Relaxed structures: Ba2OsBiO6

A uniaxial stress strained Ba2OsBiO6 along [1-100]. Positive strain is tensile. The atoms and the rest of the lattice relaxed, so that the only stress is the imposed one.

Ba2OsBiO6 (R-3), spin-polarized, not the ground state, relaxed in SOGGA (VASP):
{"group": "R-3", "cell": {"a": 6.02, "c": 14.406}, "sites": [["Ba", "6c", 0, 0, 0.2521], ["Bi", "3a", 0, 0, 0], ["O", "18f", 0.0297, 0.4615, 0.2452], ["Os", "3b", 0, 0, 0.5]]}

Ba2OsBiO6 (R-3), spin-polarized, not the ground state, relaxed in r2SCAN+D3(BJ) (our DFT code):
{"group": "R-3", "cell": {"a": 6.026, "c": 14.554}, "sites": [["Ba", "6c", 0, 0, 0.2511], ["Bi", "3a", 0, 0, 0], ["O", "18f", 0.0285, 0.4707, 0.2444], ["Os", "3b", 0, 0, 0.5]]}

Ba2OsBiO6 (R-3), spin-polarized, not the ground state, relaxed in B3LYP (our DFT code):
{"group": "R-3", "cell": {"a": 6.094, "c": 14.73}, "sites": [["Ba", "6c", 0, 0, 0.2515], ["Bi", "3a", 0, 0, 0], ["O", "18f", 0.0299, 0.4681, 0.2442], ["Os", "3b", 0, 0, 0.5]]}

Ba2OsBiO6 (R-3), -1.5% uniaxial strain along [1-100], spin-polarized, not the ground state, relaxed in HSE06 (our DFT code) (doubtful: the cells may differ in a second way, such as a distortion that only some of them made, so their differences needn't come from the stated change):
{"group": "P-1", "cell": {"a": 5.955, "b": 5.957, "c": 5.983, "alpha": 60.77, "beta": 60.53, "gamma": 60.77}, "sites": [["Ba", "2i", 0.2491, 0.2519, 0.2531], ["Bi", "1a", 0, 0, 0], ["O", "2i", 0.2344, 0.7254, 0.3061], ["O", "2i", 0.2601, 0.6825, 0.7759], ["O", "2i", 0.3175, 0.2235, 0.7137], ["Os", "1h", 0.5, 0.5, 0.5]]}

Ba2OsBiO6 (R-3), -1.5% uniaxial strain along [1-100], spin-polarized, not the ground state, relaxed in PBEsol (our DFT code) (doubtful: the cells may differ in a second way, such as a distortion that only some of them made, so their differences needn't come from the stated change):
{"group": "P-1", "cell": {"a": 5.951, "b": 5.958, "c": 5.971, "alpha": 60.75, "beta": 60.25, "gamma": 60.62}, "sites": [["Ba", "2i", 0.2476, 0.253, 0.2534], ["Bi", "1a", 0, 0, 0], ["O", "2i", 0.2326, 0.7225, 0.3072], ["O", "2i", 0.2512, 0.6755, 0.7832], ["O", "2i", 0.3259, 0.2158, 0.7075], ["Os", "1h", 0.5, 0.5, 0.5]]}

Ba2OsBiO6 (R-3), -1.5% uniaxial strain along [1-100], spin-polarized, not the ground state, relaxed in r2SCAN (our DFT code) (doubtful: the cells may differ in a second way, such as a distortion that only some of them made, so their differences needn't come from the stated change):
{"group": "P-1", "cell": {"a": 5.974, "b": 5.974, "c": 6.0, "alpha": 60.78, "beta": 60.46, "gamma": 60.74}, "sites": [["Ba", "2i", 0.249, 0.2516, 0.2528], ["Bi", "1a", 0, 0, 0], ["O", "2i", 0.2368, 0.7272, 0.3027], ["O", "2i", 0.2576, 0.6833, 0.7761], ["O", "2i", 0.3157, 0.2244, 0.7117], ["Os", "1h", 0.5, 0.5, 0.5]]}

Ba2OsBiO6 (R-3), -1.5% uniaxial strain along [1-100], spin-polarized, not the ground state, relaxed in SOGGA (VASP) (doubtful: the cells may differ in a second way, such as a distortion that only some of them made, so their differences needn't come from the stated change):
{"group": "P-1", "cell": {"a": 5.944, "b": 5.947, "c": 5.957, "alpha": 60.74, "beta": 60.68, "gamma": 60.49}, "sites": [["Ba", "2i", 0.2495, 0.2521, 0.2532], ["Bi", "1a", 0, 0, 0], ["O", "2i", 0.2233, 0.3155, 0.7213], ["O", "2i", 0.2613, 0.7835, 0.6772], ["O", "2i", 0.3256, 0.7189, 0.2145], ["Os", "1h", 0.5, 0.5, 0.5]]}

Ba2OsBiO6 (R-3), -1.5% uniaxial strain along [1-100], spin-polarized, not the ground state, relaxed in r2SCAN+D3(BJ) (our DFT code) (doubtful: the cells may differ in a second way, such as a distortion that only some of them made, so their differences needn't come from the stated change):
{"group": "P-1", "cell": {"a": 5.958, "b": 5.959, "c": 5.979, "alpha": 60.78, "beta": 60.51, "gamma": 60.76}, "sites": [["Ba", "2i", 0.2494, 0.2516, 0.2524], ["Bi", "1a", 0, 0, 0], ["O", "2i", 0.2339, 0.7268, 0.3053], ["O", "2i", 0.2601, 0.6833, 0.7766], ["O", "2i", 0.3161, 0.2237, 0.7147], ["Os", "1h", 0.5, 0.5, 0.5]]}

Ba2OsBiO6 (R-3), -1.5% uniaxial strain along [1-100], spin-polarized, not the ground state, relaxed in B3LYP (our DFT code) (doubtful: the cells may differ in a second way, such as a distortion that only some of them made, so their differences needn't come from the stated change):
{"group": "P-1", "cell": {"a": 6.025, "b": 6.029, "c": 6.046, "alpha": 60.75, "beta": 60.58, "gamma": 60.77}, "sites": [["Ba", "2i", 0.2496, 0.2522, 0.2528], ["Bi", "1a", 0, 0, 0], ["O", "2i", 0.2293, 0.7237, 0.3117], ["O", "2i", 0.2635, 0.6804, 0.7776], ["O", "2i", 0.3207, 0.2209, 0.7172], ["Os", "1h", 0.5, 0.5, 0.5]]}

Ba2OsBiO6 (R-3), -0.75% uniaxial strain along [1-100], spin-polarized, not the ground state, relaxed in HSE06 (our DFT code) (doubtful: the cells may differ in a second way, such as a distortion that only some of them made, so their differences needn't come from the stated change):
{"group": "P-1", "cell": {"a": 5.984, "b": 5.986, "c": 5.991, "alpha": 60.34, "beta": 60.38, "gamma": 60.28}, "sites": [["Ba", "2i", 0.2511, 0.2501, 0.2516], ["Bi", "1a", 0, 0, 0], ["O", "2i", 0.227, 0.7331, 0.3139], ["O", "2i", 0.2765, 0.6847, 0.774], ["O", "2i", 0.3102, 0.2306, 0.725], ["Os", "1h", 0.5, 0.5, 0.5]]}

Ba2OsBiO6 (R-3), -0.75% uniaxial strain along [1-100], spin-polarized, not the ground state, relaxed in PBEsol (our DFT code) (doubtful: the cells may differ in a second way, such as a distortion that only some of them made, so their differences needn't come from the stated change):
{"group": "P-1", "cell": {"a": 5.96, "b": 5.986, "c": 5.987, "alpha": 60.19, "beta": 60.31, "gamma": 60.37}, "sites": [["Ba", "2i", 0.251, 0.2509, 0.2514], ["Bi", "1a", 0, 0, 0], ["O", "2i", 0.2182, 0.3223, 0.7261], ["O", "2i", 0.2752, 0.7786, 0.68], ["O", "2i", 0.3205, 0.7289, 0.2203], ["Os", "1h", 0.5, 0.5, 0.5]]}

Ba2OsBiO6 (R-3), -0.75% uniaxial strain along [1-100], spin-polarized, not the ground state, relaxed in r2SCAN (our DFT code) (doubtful: the cells may differ in a second way, such as a distortion that only some of them made, so their differences needn't come from the stated change):
{"group": "P-1", "cell": {"a": 6.0, "b": 6.004, "c": 6.009, "alpha": 60.33, "beta": 60.37, "gamma": 60.24}, "sites": [["Ba", "2i", 0.2509, 0.2499, 0.2515], ["Bi", "1a", 0, 0, 0], ["O", "2i", 0.2277, 0.7353, 0.3122], ["O", "2i", 0.2766, 0.6859, 0.7736], ["O", "2i", 0.3075, 0.2322, 0.7249], ["Os", "1h", 0.5, 0.5, 0.5]]}

Ba2OsBiO6 (R-3), -0.75% uniaxial strain along [1-100], spin-polarized, not the ground state, relaxed in SOGGA (VASP) (doubtful: the cells may differ in a second way, such as a distortion that only some of them made, so their differences needn't come from the stated change):
{"group": "P-1", "cell": {"a": 5.952, "b": 5.978, "c": 5.985, "alpha": 60.21, "beta": 60.34, "gamma": 60.25}, "sites": [["Ba", "2i", 0.2505, 0.2509, 0.2518], ["Bi", "1a", 0, 0, 0], ["O", "2i", 0.2179, 0.7304, 0.3209], ["O", "2i", 0.2735, 0.6781, 0.7818], ["O", "2i", 0.3194, 0.2199, 0.7253], ["Os", "1h", 0.5, 0.5, 0.5]]}

Ba2OsBiO6 (R-3), -0.75% uniaxial strain along [1-100], spin-polarized, not the ground state, relaxed in r2SCAN+D3(BJ) (our DFT code) (doubtful: the cells may differ in a second way, such as a distortion that only some of them made, so their differences needn't come from the stated change):
{"group": "P-1", "cell": {"a": 5.982, "b": 5.988, "c": 5.994, "alpha": 60.33, "beta": 60.36, "gamma": 60.23}, "sites": [["Ba", "2i", 0.2507, 0.2498, 0.2516], ["Bi", "1a", 0, 0, 0], ["O", "2i", 0.227, 0.7363, 0.3125], ["O", "2i", 0.2763, 0.685, 0.7749], ["O", "2i", 0.3078, 0.2316, 0.7242], ["Os", "1h", 0.5, 0.5, 0.5]]}

Ba2OsBiO6 (R-3), -0.75% uniaxial strain along [1-100], spin-polarized, not the ground state, relaxed in B3LYP (our DFT code) (doubtful: the cells may differ in a second way, such as a distortion that only some of them made, so their differences needn't come from the stated change):
{"group": "P-1", "cell": {"a": 6.049, "b": 6.057, "c": 6.059, "alpha": 60.31, "beta": 60.38, "gamma": 60.33}, "sites": [["Ba", "2i", 0.2511, 0.2506, 0.2514], ["Bi", "1a", 0, 0, 0], ["O", "2i", 0.2239, 0.7296, 0.3176], ["O", "2i", 0.2756, 0.6821, 0.7759], ["O", "2i", 0.3154, 0.226, 0.726], ["Os", "1h", 0.5, 0.5, 0.5]]}

Ba2OsBiO6 (R-3), +0.75% uniaxial strain along [1-100], spin-polarized, not the ground state, relaxed in HSE06 (our DFT code):
{"group": "P-1", "cell": {"a": 5.967, "b": 5.969, "c": 6.008, "alpha": 60.53, "beta": 60.75, "gamma": 60.1}, "sites": [["Ba", "2i", 0.2488, 0.2487, 0.2555], ["Bi", "1a", 0, 0, 0], ["O", "2i", 0.2416, 0.2991, 0.7038], ["O", "2i", 0.2467, 0.7651, 0.6943], ["O", "2i", 0.3235, 0.7248, 0.2189], ["Os", "1h", 0.5, 0.5, 0.5]]}

Ba2OsBiO6 (R-3), +0.75% uniaxial strain along [1-100], spin-polarized, not the ground state, relaxed in PBEsol (our DFT code):
{"group": "P-1", "cell": {"a": 5.936, "b": 5.937, "c": 5.997, "alpha": 60.66, "beta": 60.98, "gamma": 60.14}, "sites": [["Ba", "2i", 0.2482, 0.2482, 0.2575], ["Bi", "1a", 0, 0, 0], ["O", "2i", 0.2366, 0.3034, 0.6967], ["O", "2i", 0.2408, 0.7717, 0.6881], ["O", "2i", 0.3335, 0.7242, 0.2094], ["Os", "1h", 0.5, 0.5, 0.5]]}

Ba2OsBiO6 (R-3), +0.75% uniaxial strain along [1-100], spin-polarized, not the ground state, relaxed in r2SCAN (our DFT code):
{"group": "P-1", "cell": {"a": 5.981, "b": 5.982, "c": 6.022, "alpha": 60.83, "beta": 60.55, "gamma": 60.15}, "sites": [["Ba", "2i", 0.2487, 0.2495, 0.2549], ["Bi", "1a", 0, 0, 0], ["O", "2i", 0.2349, 0.7519, 0.3047], ["O", "2i", 0.2735, 0.6778, 0.781], ["O", "2i", 0.2992, 0.2406, 0.7045], ["Os", "1h", 0.5, 0.5, 0.5]]}

Ba2OsBiO6 (R-3), +0.75% uniaxial strain along [1-100], spin-polarized, not the ground state, relaxed in SOGGA (VASP):
{"group": "P-1", "cell": {"a": 5.926, "b": 5.928, "c": 5.988, "alpha": 60.68, "beta": 61.01, "gamma": 60.14}, "sites": [["Ba", "2i", 0.2481, 0.2483, 0.2575], ["Bi", "1a", 0, 0, 0], ["O", "2i", 0.2358, 0.3027, 0.6973], ["O", "2i", 0.2391, 0.7735, 0.6878], ["O", "2i", 0.3338, 0.7238, 0.2076], ["Os", "1h", 0.5, 0.5, 0.5]]}

Ba2OsBiO6 (R-3), +0.75% uniaxial strain along [1-100], spin-polarized, not the ground state, relaxed in r2SCAN+D3(BJ) (our DFT code):
{"group": "P-1", "cell": {"a": 5.963, "b": 5.965, "c": 6.003, "alpha": 60.85, "beta": 60.58, "gamma": 60.14}, "sites": [["Ba", "2i", 0.2489, 0.2493, 0.2547], ["Bi", "1a", 0, 0, 0], ["O", "2i", 0.2338, 0.7538, 0.3055], ["O", "2i", 0.2752, 0.6772, 0.7819], ["O", "2i", 0.2981, 0.2412, 0.705], ["Os", "1h", 0.5, 0.5, 0.5]]}

Ba2OsBiO6 (R-3), +0.75% uniaxial strain along [1-100], spin-polarized, not the ground state, relaxed in B3LYP (our DFT code):
{"group": "P-1", "cell": {"a": 6.034, "b": 6.037, "c": 6.078, "alpha": 60.54, "beta": 60.75, "gamma": 60.07}, "sites": [["Ba", "2i", 0.2484, 0.2486, 0.2562], ["Bi", "1a", 0, 0, 0], ["O", "2i", 0.2407, 0.3004, 0.7013], ["O", "2i", 0.2441, 0.7669, 0.6921], ["O", "2i", 0.3274, 0.7237, 0.2157], ["Os", "1h", 0.5, 0.5, 0.5]]}

Ba2OsBiO6 (R-3), +1.5% uniaxial strain along [1-100], spin-polarized, not the ground state, relaxed in HSE06 (our DFT code):
{"group": "P-1", "cell": {"a": 5.956, "b": 5.956, "c": 6.017, "alpha": 61.07, "beta": 60.91, "gamma": 60.06}, "sites": [["Ba", "2i", 0.248, 0.2495, 0.257], ["Bi", "1a", 0, 0, 0], ["O", "2i", 0.2316, 0.7555, 0.3088], ["O", "2i", 0.2802, 0.6765, 0.7808], ["O", "2i", 0.297, 0.2439, 0.7046], ["Os", "1h", 0.5, 0.5, 0.5]]}

Ba2OsBiO6 (R-3), +1.5% uniaxial strain along [1-100], spin-polarized, not the ground state, relaxed in r2SCAN (our DFT code):
{"group": "P-1", "cell": {"a": 5.968, "b": 5.972, "c": 6.03, "alpha": 61.14, "beta": 60.95, "gamma": 60.1}, "sites": [["Ba", "2i", 0.2481, 0.2501, 0.2561], ["Bi", "1a", 0, 0, 0], ["O", "2i", 0.2313, 0.7549, 0.3082], ["O", "2i", 0.28, 0.6778, 0.7805], ["O", "2i", 0.2961, 0.2439, 0.706], ["Os", "1h", 0.5, 0.5, 0.5]]}

Ba2OsBiO6 (R-3), +1.5% uniaxial strain along [1-100], spin-polarized, not the ground state, relaxed in SOGGA (VASP):
{"group": "P-1", "cell": {"a": 5.911, "b": 5.914, "c": 5.998, "alpha": 61.07, "beta": 61.34, "gamma": 60.13}, "sites": [["Ba", "2i", 0.2489, 0.2475, 0.2588], ["Bi", "1a", 0, 0, 0], ["O", "2i", 0.2369, 0.3017, 0.6977], ["O", "2i", 0.2381, 0.7765, 0.6849], ["O", "2i", 0.3342, 0.7201, 0.2079], ["Os", "1h", 0.5, 0.5, 0.5]]}

Ba2OsBiO6 (R-3), +1.5% uniaxial strain along [1-100], spin-polarized, not the ground state, relaxed in r2SCAN+D3(BJ) (our DFT code):
{"group": "P-1", "cell": {"a": 5.95, "b": 5.954, "c": 6.011, "alpha": 61.17, "beta": 60.97, "gamma": 60.1}, "sites": [["Ba", "2i", 0.2482, 0.2499, 0.2558], ["Bi", "1a", 0, 0, 0], ["O", "2i", 0.2303, 0.7561, 0.3089], ["O", "2i", 0.2805, 0.6769, 0.7818], ["O", "2i", 0.296, 0.2435, 0.706], ["Os", "1h", 0.5, 0.5, 0.5]]}

Ba2OsBiO6 (R-3), +1.5% uniaxial strain along [1-100], other dimensions held, spin-polarized, not the ground state, relaxed in HSE06 (our DFT code):
{"group": "P-1", "cell": {"a": 5.982, "b": 5.982, "c": 6.005, "alpha": 61.08, "beta": 61.08, "gamma": 60.46}, "sites": [["Ba", "2i", 0.2501, 0.2504, 0.255], ["Bi", "1a", 0, 0, 0], ["O", "2i", 0.2372, 0.3045, 0.7145], ["O", "2i", 0.2567, 0.772, 0.6868], ["O", "2i", 0.32, 0.7188, 0.2226], ["Os", "1h", 0.5, 0.5, 0.5]]}

Ba2OsBiO6 (R-3), +1.5% uniaxial strain along [1-100], other dimensions held, spin-polarized, not the ground state, relaxed in PBEsol (our DFT code):
{"group": "P-1", "cell": {"a": 5.946, "b": 5.946, "c": 5.969, "alpha": 61.52, "beta": 61.52, "gamma": 60.89}, "sites": [["Ba", "2i", 0.2507, 0.2515, 0.2556], ["Bi", "1a", 0, 0, 0], ["O", "2i", 0.2264, 0.315, 0.7134], ["O", "2i", 0.2603, 0.7818, 0.6772], ["O", "2i", 0.3287, 0.7174, 0.2139], ["Os", "1h", 0.5, 0.5, 0.5]]}

Ba2OsBiO6 (R-3), +1.5% uniaxial strain along [1-100], other dimensions held, spin-polarized, not the ground state, relaxed in r2SCAN (our DFT code):
{"group": "P-1", "cell": {"a": 5.996, "b": 5.996, "c": 6.019, "alpha": 61.13, "beta": 61.13, "gamma": 60.51}, "sites": [["Ba", "2i", 0.2503, 0.2503, 0.2543], ["Bi", "1a", 0, 0, 0], ["O", "2i", 0.2369, 0.3039, 0.7169], ["O", "2i", 0.2576, 0.7728, 0.6869], ["O", "2i", 0.3182, 0.7186, 0.2233], ["Os", "1h", 0.5, 0.5, 0.5]]}

Ba2OsBiO6 (R-3), +1.5% uniaxial strain along [1-100], other dimensions held, spin-polarized, not the ground state, relaxed in SOGGA (VASP):
{"group": "P-1", "cell": {"a": 5.935, "b": 5.935, "c": 5.958, "alpha": 61.57, "beta": 61.57, "gamma": 60.94}, "sites": [["Ba", "2i", 0.2507, 0.2516, 0.2557], ["Bi", "1a", 0, 0, 0], ["O", "2i", 0.2252, 0.3147, 0.7138], ["O", "2i", 0.2592, 0.7833, 0.6771], ["O", "2i", 0.3288, 0.7175, 0.2123], ["Os", "1h", 0.5, 0.5, 0.5]]}

Ba2OsBiO6 (R-3), +1.5% uniaxial strain along [1-100], other dimensions held, spin-polarized, not the ground state, relaxed in r2SCAN+D3(BJ) (our DFT code):
{"group": "P-1", "cell": {"a": 5.978, "b": 5.978, "c": 6.0, "alpha": 61.16, "beta": 61.16, "gamma": 60.54}, "sites": [["Ba", "2i", 0.2503, 0.2504, 0.2541], ["Bi", "1a", 0, 0, 0], ["O", "2i", 0.2363, 0.3039, 0.7169], ["O", "2i", 0.2567, 0.7737, 0.6863], ["O", "2i", 0.319, 0.7182, 0.2221], ["Os", "1h", 0.5, 0.5, 0.5]]}

Ba2OsBiO6 (R-3), +1.5% uniaxial strain along [1-100], other dimensions held, spin-polarized, not the ground state, relaxed in B3LYP (our DFT code):
{"group": "P-1", "cell": {"a": 6.048, "b": 6.048, "c": 6.071, "alpha": 61.13, "beta": 61.13, "gamma": 60.51}, "sites": [["Ba", "2i", 0.25, 0.2506, 0.2555], ["Bi", "1a", 0, 0, 0], ["O", "2i", 0.2337, 0.3085, 0.7126], ["O", "2i", 0.257, 0.7746, 0.6837], ["O", "2i", 0.3242, 0.719, 0.219], ["Os", "1h", 0.5, 0.5, 0.5]]}
